Relaxed point defects in Cd3HgTeS3 (Cm)

Each is one defect in a periodic cell, named by the atoms that it adds and removes. Nearby atoms may have rearranged, and its site needn't be the most stable one. Unless it was free, the lattice is the bulk crystal's, which may come from another functional.

One Te vacancy (Cd24Hg8S24Te7), relaxed in r2SCAN+rVV10:
63
Lattice="-8.5264 -8.5325 -0.0069 8.5264 -8.5325 0.0069 -25.5686 0 11.9852" pbc="T T T"
Cd 0.129 -15.109 0.122
Cd 4.331 -10.869 0.062
Cd 0.008 -10.51 0.127
Cd 0.008 -6.555 0.127
Cd 4.331 -6.196 0.062
Cd 0.129 -1.956 0.122
Cd -4.396 -10.784 0.193
Cd -4.396 -6.281 0.193
S -2.062 -14.914 1.498
S 2.181 -10.67 1.475
S -2.16 -10.639 1.486
S -2.16 -6.426 1.486
S 2.181 -6.395 1.475
S -2.062 -2.151 1.498
S -6.439 -10.504 1.677
S -6.439 -6.561 1.677
Cd -11.003 -8.533 2.664
Cd -6.558 -12.75 2.775
Cd -6.558 -4.315 2.775
Cd -2.492 -8.533 2.923
Hg -2.065 -12.723 2.995
Hg -14.845 -8.533 2.958
Hg -2.065 -4.342 2.995
Hg -7.36 -8.533 4.02
Te -12.868 -12.809 4.52
S -8.486 -12.713 4.466
Te -17.154 -8.533 4.482
S -12.71 -8.533 4.48
S -4.474 -8.533 4.479
S -8.486 -4.352 4.466
Te -12.868 -4.256 4.52
Cd -8.394 -10.672 5.948
Cd -8.394 -6.393 5.948
Cd -16.998 -10.874 6.044
Cd -16.998 -6.191 6.044
Cd -12.702 -15.155 6.056
Cd -12.727 -10.517 6.079
Cd -12.727 -6.548 6.079
Cd -12.702 -1.91 6.056
S -14.883 -14.984 7.444
S -10.522 -10.585 7.372
S -10.522 -6.48 7.372
S -14.883 -2.081 7.444
S -19.129 -10.707 7.468
S -14.876 -10.673 7.456
S -19.129 -6.358 7.468
S -14.876 -6.392 7.456
Cd -19.305 -12.88 8.819
Cd -15.071 -8.533 8.84
Cd -19.305 -4.185 8.819
Hg -23.333 -12.765 8.937
Cd -23.586 -8.533 8.902
Hg -19.023 -8.533 8.91
Hg -23.333 -4.3 8.937
Hg -27.584 -8.533 8.982
S -21.264 -12.871 10.478
Te -25.605 -12.802 10.511
Te -29.876 -8.533 10.496
S -25.533 -8.533 10.517
Te -21.296 -8.533 10.504
S -16.999 -8.533 10.484
Te -25.605 -4.263 10.511
S -21.264 -4.194 10.478
